Relaxed surfaces of PaBOs3 (Pm-3m)

Miller indices refer to the conventional cell with roughly a = 4.2 Å. A slab's termination, or an adsorbate's site, needn't be the most stable one. Unless it was free, the lattice is the bulk crystal's, which may come from another functional.

A (111) slab (12 B, 36 Os and 12 Pa atoms), relaxed in r2SCAN:
60
Lattice="5.95 0 0 0 10.3058 0 0 0 30.0745" pbc="T T F"
B 0 -0.001 7.789
Pa 0 3.494 8.975
Pa 2.975 8.534 8.99
Os 1.397 0.801 9.07
Os 4.553 0.801 9.07
Os 2.975 3.615 9.113
Os 1.621 5.931 9.118
Os 4.329 5.931 9.118
Os 0 8.681 9.079
B 2.975 1.775 10.043
B 0 6.817 10.039
Pa 0 0.001 11.369
Os 2.975 0.022 11.368
Os 1.495 2.58 11.386
Os 4.455 2.58 11.386
Os 0 5.155 11.419
Pa 2.975 5.156 11.42
Os 1.468 7.716 11.397
Os 4.482 7.716 11.397
B 0 3.427 12.594
B 2.975 8.595 12.564
Os 0 1.722 13.829
Pa 2.975 1.719 13.812
Os 1.476 4.288 13.848
Os 4.474 4.288 13.848
Pa 0 6.868 13.829
Os 2.975 6.89 13.84
Os 1.494 9.44 13.819
Os 4.456 9.44 13.819
B 2.975 5.162 15.043
B 0 10.297 15.032
Os 1.499 0.865 16.227
Os 4.451 0.865 16.227
Os 2.975 3.431 16.246
Os 0 8.569 16.235
Pa 2.975 8.59 16.246
Pa 0 3.434 16.262
Os 1.481 6.018 16.256
Os 4.469 6.018 16.256
B 2.975 1.726 17.481
B 0 6.864 17.511
Os 1.48 2.573 18.689
Os 4.47 2.573 18.689
Os 0 5.131 18.707
Pa 2.975 5.152 18.706
Os 1.507 7.743 18.678
Os 4.443 7.743 18.678
Pa 0 10.303 18.655
Os 2.975 10.304 18.656
B 0 3.378 20.031
B 2.975 8.641 20.035
Os 0 1.538 20.962
Os 1.578 4.352 21.005
Os 4.372 4.352 21.005
Os 2.975 6.778 20.995
Os 1.354 9.528 20.957
Os 4.596 9.528 20.957
Pa 2.975 1.659 21.1
Pa 0 6.924 21.084
B 2.975 5.153 22.285

A (111) slab (6 B, 18 Os and 6 Pa atoms), relaxed in r2SCAN with the first 10 atoms held:
30
Lattice="5.95 0 0 2.975 5.1529 0 0 0 28.86" pbc="T T F"
B 2.975 1.718 12.608
Os 1.488 0.859 13.823
Os 4.463 0.859 13.823
Os 2.975 3.435 13.823
Pa 5.95 3.435 13.823
B 0 0 15.037
Pa 2.975 1.718 16.252
Os 5.95 1.718 16.252
Os 4.463 4.294 16.252
Os 7.438 4.294 16.252
B 0 0 7.784
Pa 2.975 1.718 8.983
Os 5.95 1.617 9.067
Os 4.375 4.344 9.067
Os 7.525 4.344 9.067
B 5.95 3.435 10.102
Pa 0 0 11.378
Os 2.975 0 11.386
Os 1.487 2.577 11.386
Os 4.463 2.577 11.386
B 5.95 3.435 17.508
Pa 0 0 18.676
Os 2.975 0.021 18.675
Os 1.505 2.566 18.675
Os 4.445 2.566 18.675
B 2.975 1.718 20.081
Os 1.351 0.78 20.958
Os 4.599 0.78 20.958
Os 2.975 3.593 20.958
Pa 5.95 3.435 21.106

A (110) slab (10 B, 30 Os and 10 Pa atoms), relaxed in r2SCAN:
50
Lattice="5.95 0 0 0 8.4146 0 0 0 30.3751" pbc="T T F"
Os 1.254 6.311 8.019
Os 4.696 6.311 8.019
B 2.975 2.104 8.976
B 2.975 6.311 9.133
Pa 0 4.218 9.255
Pa 0 8.404 9.255
Os 2.975 0.046 9.416
Os 2.975 4.161 9.416
Os 1.536 2.104 10.71
Os 4.414 2.104 10.71
Os 1.498 6.311 10.754
Os 4.452 6.311 10.754
B 0 2.104 12.14
Os 0 0.005 12.234
Pa 2.975 0.017 12.198
Os 0 4.203 12.234
Pa 2.975 4.191 12.198
B 0 6.311 12.22
Os 1.458 2.104 13.699
Os 4.492 2.104 13.699
Os 1.487 6.311 13.722
Os 4.463 6.311 13.722
Pa 0 0 15.188
Os 2.975 0 15.188
B 2.975 2.104 15.16
Pa 0 4.207 15.188
Os 2.975 4.207 15.188
B 2.975 6.311 15.215
Os 1.487 2.104 16.653
Os 4.463 2.104 16.653
Os 1.458 6.311 16.676
Os 4.492 6.311 16.676
Os 0 4.212 18.141
Os 0 8.41 18.141
B 0 2.104 18.156
Pa 2.975 4.224 18.177
B 0 6.311 18.235
Pa 2.975 8.398 18.177
Os 1.498 2.104 19.621
Os 4.452 2.104 19.621
Os 1.536 6.311 19.665
Os 4.414 6.311 19.665
Os 2.975 4.253 20.959
Os 2.975 8.368 20.959
Pa 0 0.01 21.12
Pa 0 4.197 21.12
B 2.975 2.104 21.242
B 2.975 6.311 21.399
Os 1.254 2.104 22.356
Os 4.696 2.104 22.356

A (100) slab (4 B, 12 Os and 4 Pa atoms), relaxed in r2SCAN with the first 10 atoms held:
20
Lattice="4.2073 0 0 0 4.2073 0 0 0 30.2256" pbc="T T F"
Os 2.104 0 11.957
Os 0 2.104 11.957
B 2.104 2.104 11.957
Pa 0 0 14.061
Os 2.104 2.104 14.061
Os 2.104 0 16.165
Os 0 2.104 16.165
B 2.104 2.104 16.165
Pa 0 0 18.268
Os 2.104 2.104 18.268
B 2.104 2.104 7.541
Os 2.104 0 7.903
Os 0 2.104 7.903
Pa 0 0 9.784
Os 2.104 2.104 9.857
Os 2.104 0 20.373
Os 0 2.104 20.373
B 2.104 2.104 20.375
Os 2.104 2.104 22.377
Pa 0 0 22.508

A (221) slab (16 B, 48 Os and 16 Pa atoms), relaxed in r2SCAN:
80
Lattice="5.95 0 0 0 17.8501 0 0 0 26.7195" pbc="T T F"
Pa 0 17.622 7.991
Os 2.975 17.744 8.08
B 2.975 1.981 8.256
B 0 10.987 8.471
Os 1.24 6.249 8.598
Os 4.71 6.249 8.598
Os 1.634 15.424 8.651
Os 4.316 15.424 8.651
Pa 0 3.875 9.122
Pa 2.975 12.93 9.183
Os 2.975 3.796 9.28
Os 0 12.868 9.319
B 2.975 5.915 9.648
B 0 14.883 9.802
Os 1.499 1.453 9.869
Os 4.451 1.453 9.869
Os 1.422 10.56 9.903
Os 4.528 10.56 9.903
Pa 0 7.961 10.388
Os 2.975 7.868 10.523
Os 0 16.817 10.697
Pa 2.975 16.857 10.658
B 2.975 9.874 11.128
Os 1.511 5.434 11.204
Os 4.439 5.434 11.204
B 0 0.979 11.27
Os 1.479 14.386 11.333
Os 4.471 14.386 11.333
Pa 2.975 2.956 11.935
Os 2.975 11.891 11.948
Os 0 2.958 11.953
Pa 0 11.906 11.964
B 0 4.974 12.587
Os 1.501 9.411 12.596
Os 4.449 9.411 12.596
Os 1.468 0.485 12.732
Os 4.482 0.485 12.732
B 2.975 13.852 12.715
Pa 2.975 6.967 13.249
Os 0 6.968 13.268
Pa 0 15.841 13.47
Os 2.975 15.84 13.451
Os 1.507 4.473 13.988
Os 4.443 4.473 13.988
B 0 8.956 14.005
Os 1.474 13.398 14.123
Os 4.476 13.398 14.123
B 2.975 17.835 14.132
Pa 0 2.002 14.784
Os 2.975 2 14.766
Os 0 10.918 14.772
Pa 2.975 10.903 14.756
B 2.975 3.979 15.45
Os 1.496 8.422 15.386
Os 4.454 8.422 15.386
Os 1.464 17.374 15.515
Os 4.486 17.374 15.515
B 0 12.935 15.592
Os 2.975 5.991 16.023
Pa 0 5.951 16.062
Os 0 14.941 16.196
Pa 2.975 14.847 16.331
Os 1.553 12.249 16.816
Os 4.397 12.249 16.816
Os 1.476 3.506 16.85
Os 4.474 3.506 16.85
B 2.975 7.925 16.918
B 0 16.894 17.071
Os 0 1.162 17.439
Os 2.975 9.94 17.401
Pa 0 9.879 17.537
Pa 2.975 1.083 17.597
Os 1.341 7.385 18.068
Os 4.609 7.385 18.068
Os 1.735 16.559 18.122
Os 4.215 16.559 18.122
B 2.975 11.821 18.248
B 0 2.978 18.464
Os 0 5.065 18.639
Pa 2.975 5.187 18.728
